Relaxed crystal structures

Ba3Al2O6 (I4/mmm), relaxed in r2SCAN:
{"group": "I4/mmm", "cell": {"a": 3.866, "c": 21.777}, "sites": [["Ba", "2a", 0, 0, 0], ["Ba", "4e", 0, 0, 0.1829], ["Al", "4e", 0, 0, 0.3948], ["O", "4e", 0, 0, 0.3124], ["O", "8g", 0, 0.5, 0.0881]]}
